Relaxed structures from a DFT study of interstitial H in amorphous In-Zn oxide (In:Zn = 2:1)

They can include metastable forms and reference structures, such as a clean host or a free molecule. Learned potentials proposed many of the starting structures, and made any amorphous part.

A periodic cell (HIn48O96Zn24, charge -1), relaxed in r2SCAN:
169
Lattice="13.0532 0 0 0 13.0532 0 0 0 13.0532" pbc="T T T"
O 9.893 8.89 0.201
Zn 4.496 4.578 0.307
O 0.205 7.876 0.334
Zn 10.257 10.819 0.427
In 0.973 12.218 0.379
O 6.707 3.716 0.46
O 5.213 6.351 0.546
O 4.743 11.489 0.584
O 5.269 1.03 0.652
Zn 6.554 10.623 0.678
In 11.071 0.731 0.793
O 9.239 12.713 0.756
Zn 3.419 7.213 0.926
O 11.992 11.819 0.851
O 12.627 5.006 1.05
O 2.651 5.456 1.024
In 7.374 5.575 1.012
O 2.482 0.545 1.225
O 12.959 1.542 1.198
O 9.399 4.687 1.223
O 3.362 8.994 1.53
O 7.929 7.509 1.603
O 4.01 3.205 1.743
Zn 5.899 2.528 1.79
Zn 7.963 0.009 2.117
In 0.041 6.908 2.133
In 4.306 12.928 2.147
In 12.381 3.313 2.218
Zn 8.866 3.075 2.338
Zn 9.687 8.42 2.252
O 7.103 11.24 2.346
O 10.56 2.072 2.36
O 1.199 11.516 2.413
O 10.262 10.371 2.496
O 7.428 1.809 2.727
O 11.083 7.166 2.708
In 1.02 0.744 2.839
In 12.273 10.789 2.828
In 2.671 4.366 2.932
Zn 10.247 5.493 2.861
O 6.465 5.475 3.026
O 0.449 8.891 3.031
In 2.473 9.919 3.124
In 6.697 7.561 3.317
O 1.101 2.932 3.426
O 1.307 5.905 3.501
O 3.966 11.44 3.578
O 11.646 4.403 3.804
Zn 5.712 10.596 3.795
O 12.29 12.972 3.773
O 9.025 4.316 3.888
O 8.405 8.79 3.872
In 8.778 10.884 3.941
O 9.006 12.973 3.876
Zn 10.65 0.952 4.078
O 5.22 0.841 4.223
O 2.44 0.75 4.276
O 5.279 8.746 4.284
In 7.291 0.808 4.854
O 3.506 3.963 4.928
In 7.301 4.835 4.875
O 6.943 11.569 4.884
O 12.088 10.334 4.964
In 0.033 5.238 5.054
In 0.335 8.66 5.131
O 2.259 9.493 5.144
Zn 4.818 2.538 5.213
Zn 10.229 3.688 5.307
O 7.03 6.856 5.394
Zn 12.82 12.171 5.442
In 3.738 12.694 5.437
In 1.829 2.324 5.493
O 6.7 2.94 5.646
O 10.111 1.81 5.729
In 8.596 8.24 5.87
O 0.492 6.925 6.121
O 9.153 10.405 6.099
In 5.287 7.993 6.296
O 1.23 4.123 6.434
O 11.569 4.615 6.416
O 1.474 12.122 6.386
O 3.597 1.565 6.589
O 0.157 1.682 6.65
O 10.429 7.774 6.561
O 8.702 4.75 6.662
O 4.87 11.514 6.692
In 11.109 10.036 6.847
O 7.829 0.155 6.909
In 3.042 5.048 6.878
In 7.168 11.083 6.854
O 11.536 12.278 7.047
In 2.188 10.218 7.12
O 4.836 6.101 7.199
O 7.025 8.9 7.205
In 9.938 0.565 7.419
O 0.205 9.385 7.366
In 10.364 5.88 7.591
O 3.909 8.986 7.603
In 7.602 3.396 7.731
In 12.588 3.337 7.756
In 0.383 0.079 7.975
Zn 0.598 7.358 8.055
H 6.267 2.235 8.194
O 2.213 6.225 8.437
O 3.7 3.794 8.624
In 3.661 1.707 8.684
O 8.936 2.059 8.667
O 2.623 11.422 8.786
In 4.648 11.394 8.757
Zn 5.254 5.121 8.909
O 11.95 6.781 8.867
Zn 7.512 8.018 8.911
O 10.84 9.774 8.867
O 6.804 11.298 8.937
In 7.232 0.525 8.979
O 10.955 4.218 8.959
O 8.98 6.727 9.059
O 5.101 0.372 9.283
O 1.745 1.114 9.32
O 11.909 1.406 9.339
In 3.538 7.763 9.252
Zn 12.91 9.787 9.392
O 9.26 12.646 9.4
O 0.664 3.861 9.458
O 6.899 4.429 9.556
O 1.628 8.641 9.597
O 0.034 11.723 9.551
O 5.759 8.208 9.841
Zn 9.465 10.765 9.79
In 10.516 7.986 9.988
In 2.499 4.748 10.191
In 10.257 2.687 10.252
O 4.235 6.02 10.341
O 8.516 9.125 10.317
In 12.272 5.308 10.371
Zn 8.412 5.531 10.488
In 1.971 12.295 10.548
In 6.61 10.037 10.725
In 11.602 12.699 10.651
In 0.408 2.252 10.86
O 4.652 10.904 10.871
O 12.239 8.799 11.002
O 7.086 1.157 11.091
O 1.075 5.961 11.283
O 8.875 3.841 11.37
O 3.395 0.487 11.508
In 6.744 3.235 11.467
O 10.247 11.382 11.542
O 11.805 3.586 11.598
O 10.759 6.376 11.573
In 1.176 8.109 11.571
O 0.34 0.302 11.718
O 4.623 3.416 11.745
In 5.473 7.17 11.707
O 10.446 1.138 11.794
In 8.719 12.946 11.762
In 5.321 12.851 11.867
O 1.878 3.313 11.966
O 7.509 6.456 11.962
O 3.355 8.082 11.954
O 7.114 11.651 12.043
O 1.804 10.825 12.126
Zn 10.409 4.657 12.647
O 6.358 9.037 12.604
Zn 11.469 7.956 12.694
Zn 8.195 8.17 12.728
In 3.672 10.017 12.685
In 3.351 2.045 12.922
Zn 1.108 4.89 12.964

A periodic cell (HIn48O96Zn24, charge -1), relaxed in HSE06:
169
Lattice="13.0532 0 0 0 13.0532 0 0 0 13.0532" pbc="T T T"
O 9.899 8.897 0.205
Zn 4.476 4.593 0.312
O 0.208 7.845 0.325
Zn 10.257 10.827 0.431
In 0.961 12.246 0.391
O 6.767 3.698 0.466
O 5.224 6.353 0.525
O 4.753 11.469 0.568
O 5.271 1.009 0.666
Zn 6.566 10.617 0.664
O 9.231 12.716 0.739
In 11.055 0.732 0.802
Zn 3.44 7.233 0.929
O 11.986 11.833 0.858
O 2.664 5.468 1.042
In 7.37 5.574 1.008
O 12.676 4.977 1.082
O 2.483 0.554 1.233
O 12.947 1.511 1.237
O 9.4 4.686 1.212
O 3.347 9.022 1.536
O 7.939 7.494 1.609
O 4.005 3.208 1.732
Zn 5.906 2.526 1.771
In 0.048 6.91 2.133
In 4.291 12.89 2.095
Zn 7.966 13.049 2.117
In 12.4 3.293 2.231
Zn 8.862 3.075 2.34
Zn 9.708 8.422 2.255
O 7.102 11.221 2.348
O 10.56 2.066 2.358
O 1.18 11.532 2.408
O 10.262 10.382 2.521
O 7.425 1.796 2.733
O 11.096 7.15 2.69
Zn 10.274 5.468 2.838
In 1.023 0.729 2.859
In 2.665 4.36 2.93
In 12.259 10.811 2.85
O 6.495 5.474 3.03
O 0.43 8.912 3.032
In 2.449 9.948 3.104
In 6.729 7.543 3.325
O 1.123 2.91 3.428
O 1.305 5.901 3.491
O 3.972 11.461 3.553
O 11.667 4.381 3.807
Zn 5.698 10.572 3.788
O 12.289 12.958 3.798
O 9.042 4.314 3.891
O 8.416 8.783 3.878
In 8.754 10.874 3.948
O 8.98 12.955 3.891
Zn 10.633 0.933 4.071
O 2.375 0.704 4.345
O 5.226 0.864 4.257
O 5.307 8.712 4.277
In 7.282 0.812 4.852
O 3.508 3.983 4.915
In 7.33 4.831 4.875
O 6.914 11.55 4.898
In 0.032 5.258 5.039
O 12.073 10.335 4.99
In 0.347 8.699 5.13
O 2.231 9.578 5.117
Zn 4.828 2.573 5.229
Zn 10.247 3.679 5.307
O 7.054 6.842 5.394
In 3.791 12.732 5.413
In 1.81 2.317 5.507
Zn 12.805 12.17 5.483
O 6.712 2.961 5.648
O 10.107 1.801 5.721
In 8.588 8.247 5.871
O 0.446 6.955 6.081
O 9.139 10.404 6.106
In 5.295 7.958 6.279
O 1.236 4.141 6.402
O 11.571 4.646 6.407
O 1.407 12.136 6.485
O 3.587 1.6 6.581
O 10.397 7.785 6.59
O 0.153 1.717 6.699
O 8.71 4.748 6.678
O 4.781 11.496 6.698
O 7.807 0.152 6.901
In 3.057 5.037 6.858
In 11.096 10.03 6.855
In 7.152 11.072 6.853
In 2.214 10.255 7.106
O 11.489 12.291 7.081
O 4.846 6.071 7.181
O 7.011 8.89 7.187
In 9.895 0.558 7.396
O 0.236 9.384 7.378
O 3.857 8.899 7.515
In 10.357 5.883 7.589
In 7.626 3.395 7.741
In 12.605 3.395 7.737
In 0.323 0.105 8.019
Zn 0.59 7.362 8.022
H 6.296 2.239 8.181
O 2.207 6.215 8.395
O 3.681 3.798 8.625
In 3.635 1.726 8.662
O 8.962 2.053 8.654
In 4.641 11.46 8.774
O 10.97 4.202 8.945
Zn 5.242 5.112 8.919
O 11.95 6.761 8.859
Zn 7.513 8.036 8.908
O 10.857 9.774 8.866
O 2.64 11.327 8.855
O 6.759 11.294 8.909
In 7.223 0.532 8.976
O 8.985 6.735 9.063
O 5.096 0.42 9.227
In 3.531 7.756 9.201
O 1.758 1.101 9.326
O 11.93 1.378 9.406
O 0.661 3.862 9.449
Zn 12.945 9.793 9.396
O 9.173 12.645 9.425
O 6.889 4.414 9.556
O 1.644 8.596 9.627
O 0.046 11.731 9.59
O 5.745 8.215 9.837
Zn 9.495 10.775 9.795
In 10.533 7.983 9.96
In 2.47 4.781 10.147
In 10.279 2.672 10.24
O 4.208 6.041 10.327
O 8.51 9.148 10.29
In 12.254 5.302 10.368
Zn 8.392 5.531 10.478
In 1.99 12.311 10.555
In 6.609 10.043 10.715
In 11.653 12.706 10.723
In 0.419 2.267 10.856
O 4.676 10.926 10.883
O 12.249 8.773 10.987
O 7.076 1.153 11.091
O 8.882 3.828 11.333
O 1.059 5.935 11.275
O 3.433 0.487 11.511
In 6.757 3.225 11.479
O 10.275 11.401 11.536
O 11.806 3.586 11.583
O 10.756 6.375 11.555
In 1.176 8.058 11.569
O 0.374 0.333 11.739
In 5.467 7.184 11.696
In 8.728 12.947 11.736
O 10.445 1.142 11.811
O 4.66 3.41 11.782
O 1.899 3.307 11.95
In 5.34 12.84 11.888
O 7.497 6.45 11.957
O 3.35 8.087 11.995
O 7.13 11.652 12.032
O 1.82 10.884 12.149
Zn 10.367 4.647 12.612
O 6.381 9.033 12.584
Zn 11.469 7.954 12.678
Zn 8.2 8.156 12.738
In 3.652 10.026 12.675
In 3.368 2.046 12.91
Zn 1.133 4.878 12.967
